Relaxed structures from a DFT study of the etch step *NH + HBr(g) → Br (on 1 Al) + *NH-H (HBr splitting its H-Br bond; once the site has reacted with 1 HBr) on bare AlN(10-10)

They can include metastable forms, forms that only their symmetry keeps from distorting, and reference structures, such as a clean host or a free molecule. Many lattices were held, and may come from another functional. Learned potentials proposed many of the starting structures, and made any amorphous part.

A slab (48 Al, 2 Br, 2 H and 48 N atoms), relaxed in r2SCAN+rVV10 with the first 48 atoms held:
100
Lattice="10.556 0 0 -4.6852 8.7729 0 0 0 25" pbc="T T F"
N 8.3 0.931 6.001
N 0.482 2.393 6
N 3.22 3.856 6
N 5.958 5.318 6
N -1.861 6.78 6
N 0.877 8.242 6
Al 1.306 0.851 6.201
Al 4.044 2.313 6.201
Al 6.782 3.775 6.202
Al -1.037 5.237 6.201
Al 1.701 6.699 6.201
Al 4.439 8.161 6.201
Al 6.656 0.716 6.763
N 3.024 0.928 6.84
Al -1.162 2.178 6.763
N 5.762 2.39 6.84
Al 1.576 3.64 6.763
N -2.057 3.853 6.84
Al 4.313 5.102 6.763
N 0.681 5.315 6.84
Al -3.505 6.564 6.763
N 3.419 6.777 6.84
Al -0.767 8.026 6.763
N -4.399 8.239 6.84
N 6.92 0.221 8.64
N -0.898 1.683 8.64
N 1.84 3.146 8.64
N 4.577 4.608 8.64
N -3.241 6.07 8.64
N -0.503 7.532 8.64
Al -0.009 0.019 8.68
Al 2.728 1.482 8.68
Al 5.466 2.944 8.681
Al -2.352 4.406 8.681
Al 0.386 5.868 8.68
Al 3.124 7.33 8.68
Al 5.277 0.003 9.512
N 1.644 0.218 9.535
Al 8.015 1.465 9.512
N 4.381 1.68 9.535
Al 0.197 2.927 9.512
N 7.119 3.143 9.536
Al 2.934 4.389 9.512
N -0.699 4.605 9.535
Al 5.673 5.851 9.512
N 2.039 6.067 9.535
Al -2.146 7.314 9.512
N 4.777 7.529 9.535
Al 1.365 0.739 11.33
N 8.292 0.948 11.326
Al 4.107 2.195 11.341
N 0.472 2.412 11.319
Al 6.838 3.661 11.344
N 3.209 3.872 11.326
Al -0.976 5.123 11.342
N 5.949 5.341 11.325
Al 1.764 6.589 11.344
N -1.87 6.796 11.313
Al 4.501 8.043 11.34
N 0.861 8.262 11.325
Al 6.634 0.748 12.18
N 3.003 0.942 12.21
Al -1.182 2.223 12.176
N 5.744 2.413 12.221
Al 1.548 3.682 12.178
N 8.48 3.879 12.207
Al 4.298 5.138 12.18
N 0.669 5.346 12.207
Al -3.504 6.593 12.195
N 3.409 6.804 12.221
Al -0.792 8.041 12.195
N -4.4 8.263 12.21
N 6.929 0.197 14.024
Al 2.784 1.477 14.022
N -0.878 1.659 14.007
N 1.847 3.115 14.01
N 4.592 4.587 14.024
N -3.225 6.067 14.011
N -0.51 7.517 14.01
Al 5.833 8.743 14.022
Al 5.485 2.911 14.1
Al -2.342 4.384 14.079
Al 0.397 5.848 14.079
Al 3.141 7.296 14.101
Al 7.955 1.586 14.646
Al 2.866 4.506 14.647
Al 5.206 0.104 14.666
Al 0.131 3.047 14.7
Al 5.627 5.967 14.666
N 1.657 0.193 14.81
N -0.696 4.599 14.813
N 4.383 1.659 14.861
N 7.131 3.128 14.852
N 2.043 6.049 14.852
Al -2.132 7.289 14.909
N 4.793 7.516 14.863
H 1.539 0.42 15.798
Br -1.988 7.042 17.22
Br 0.275 2.692 17.331
H 0.904 1.441 17.671

A slab (48 Al, 2 Br, 2 H and 48 N atoms), relaxed in r2SCAN+rVV10 with the first 48 atoms held:
100
Lattice="10.556 0 0 -4.6852 8.7729 0 0 0 25" pbc="T T F"
N 8.3 0.931 6.001
N 0.482 2.393 6
N 3.22 3.856 6
N 5.958 5.318 6
N -1.861 6.78 6
N 0.877 8.242 6
Al 1.306 0.851 6.201
Al 4.044 2.313 6.201
Al 6.782 3.775 6.202
Al -1.037 5.237 6.201
Al 1.701 6.699 6.201
Al 4.439 8.161 6.201
Al 6.656 0.716 6.763
N 3.024 0.928 6.84
Al -1.162 2.178 6.763
N 5.762 2.39 6.84
Al 1.576 3.64 6.763
N -2.057 3.853 6.84
Al 4.313 5.102 6.763
N 0.681 5.315 6.84
Al -3.505 6.564 6.763
N 3.419 6.777 6.84
Al -0.767 8.026 6.763
N -4.399 8.239 6.84
N 6.92 0.221 8.64
N -0.898 1.683 8.64
N 1.84 3.146 8.64
N 4.577 4.608 8.64
N -3.241 6.07 8.64
N -0.503 7.532 8.64
Al -0.009 0.019 8.68
Al 2.728 1.482 8.68
Al 5.466 2.944 8.681
Al -2.352 4.406 8.681
Al 0.386 5.868 8.68
Al 3.124 7.33 8.68
Al 5.277 0.003 9.512
N 1.644 0.218 9.535
Al 8.015 1.465 9.512
N 4.381 1.68 9.535
Al 0.197 2.927 9.512
N 7.119 3.143 9.536
Al 2.934 4.389 9.512
N -0.699 4.605 9.535
Al 5.673 5.851 9.512
N 2.039 6.067 9.535
Al -2.146 7.314 9.512
N 4.777 7.529 9.535
Al 1.365 0.74 11.331
N 8.292 0.948 11.326
Al 4.106 2.195 11.341
N 0.471 2.413 11.32
Al 6.838 3.661 11.345
N 3.21 3.872 11.325
Al -0.976 5.123 11.343
N 5.949 5.342 11.325
Al 1.763 6.589 11.343
N -1.87 6.796 11.313
Al 4.501 8.043 11.341
N 0.861 8.263 11.324
Al 6.633 0.748 12.181
N 3.002 0.942 12.211
Al -1.182 2.223 12.177
N 5.743 2.413 12.221
Al 1.549 3.682 12.175
N 8.48 3.878 12.207
Al 4.298 5.138 12.18
N 0.67 5.346 12.206
Al -3.503 6.593 12.195
N 3.409 6.805 12.22
Al -0.792 8.041 12.194
N -4.4 8.264 12.212
N 6.928 0.198 14.024
Al 2.783 1.476 14.024
N -0.877 1.659 14.012
N 1.849 3.115 14.005
N 4.592 4.586 14.022
N -3.224 6.069 14.012
N -0.51 7.518 14.008
Al 5.834 8.743 14.025
Al 5.484 2.91 14.101
Al -2.343 4.385 14.079
Al 0.398 5.849 14.077
Al 3.139 7.296 14.1
Al 7.954 1.587 14.646
Al 2.867 4.507 14.644
Al 5.205 0.105 14.667
Al 0.134 3.051 14.696
Al 5.628 5.966 14.664
N 1.656 0.193 14.819
N -0.696 4.601 14.81
N 4.382 1.66 14.863
N 7.131 3.129 14.852
N 2.043 6.049 14.852
Al -2.13 7.289 14.911
N 4.792 7.514 14.86
H 1.534 0.416 15.807
Br -1.956 7.026 17.216
Br 0.348 2.85 17.314
H 1.019 1.641 17.721

A slab (48 Al, 2 Br, 2 H and 48 N atoms), relaxed in r2SCAN+rVV10 with the first 48 atoms held:
100
Lattice="10.556 0 0 -4.6852 8.7729 0 0 0 25" pbc="T T F"
N 8.3 0.931 6.001
N 0.482 2.393 6
N 3.22 3.856 6
N 5.958 5.318 6
N -1.861 6.78 6
N 0.877 8.242 6
Al 1.306 0.851 6.201
Al 4.044 2.313 6.201
Al 6.782 3.775 6.202
Al -1.037 5.237 6.201
Al 1.701 6.699 6.201
Al 4.439 8.161 6.201
Al 6.656 0.716 6.763
N 3.024 0.928 6.84
Al -1.162 2.178 6.763
N 5.762 2.39 6.84
Al 1.576 3.64 6.763
N -2.057 3.853 6.84
Al 4.313 5.102 6.763
N 0.681 5.315 6.84
Al -3.505 6.564 6.763
N 3.419 6.777 6.84
Al -0.767 8.026 6.763
N -4.399 8.239 6.84
N 6.92 0.221 8.64
N -0.898 1.683 8.64
N 1.84 3.146 8.64
N 4.577 4.608 8.64
N -3.241 6.07 8.64
N -0.503 7.532 8.64
Al -0.009 0.019 8.68
Al 2.728 1.482 8.68
Al 5.466 2.944 8.681
Al -2.352 4.406 8.681
Al 0.386 5.868 8.68
Al 3.124 7.33 8.68
Al 5.277 0.003 9.512
N 1.644 0.218 9.535
Al 8.015 1.465 9.512
N 4.381 1.68 9.535
Al 0.197 2.927 9.512
N 7.119 3.143 9.536
Al 2.934 4.389 9.512
N -0.699 4.605 9.535
Al 5.673 5.851 9.512
N 2.039 6.067 9.535
Al -2.146 7.314 9.512
N 4.777 7.529 9.535
Al 1.364 0.741 11.336
N 8.292 0.942 11.328
Al 4.104 2.19 11.347
N 0.474 2.408 11.31
Al 6.818 3.662 11.322
N 3.214 3.868 11.328
Al -0.98 5.131 11.324
N 5.952 5.356 11.336
Al 1.774 6.605 11.322
N -1.873 6.803 11.325
Al 4.507 8.043 11.347
N 0.848 8.268 11.335
N 8.478 3.858 12.144
N 0.688 5.334 12.143
Al 6.635 0.749 12.193
N 2.987 0.952 12.245
Al -1.17 2.211 12.179
N 5.743 2.416 12.217
Al 1.551 3.664 12.18
Al 4.297 5.138 12.193
Al -3.497 6.611 12.233
N 3.407 6.807 12.217
Al -0.809 8.045 12.233
N -4.399 8.283 12.245
Al 8.136 4.277 13.938
Al 0.53 5.853 13.938
Al 10.487 0.034 14.048
N 6.919 0.193 14.038
Al 2.75 1.538 14.048
N -0.889 1.749 14.02
N 1.779 3.174 14.021
N 4.601 4.593 14.038
N -3.213 6.02 14.028
N -0.477 7.48 14.027
Al 5.474 2.905 14.099
Al 3.15 7.302 14.099
Al 5.184 0.102 14.684
Al 7.962 1.563 14.682
Al 2.882 4.488 14.682
N -0.792 4.778 14.701
Al 5.641 5.985 14.684
N 4.365 1.664 14.848
N 7.119 3.098 14.846
N 2.075 6.042 14.846
N 4.799 7.534 14.849
Al 0.074 3.156 14.905
N 1.521 0.447 14.985
Al -1.667 6.418 15.024
H -2.744 8.432 15.474
H 1.224 1.004 15.802
Br 0.313 2.685 17.166
Br -1.969 7 17.218
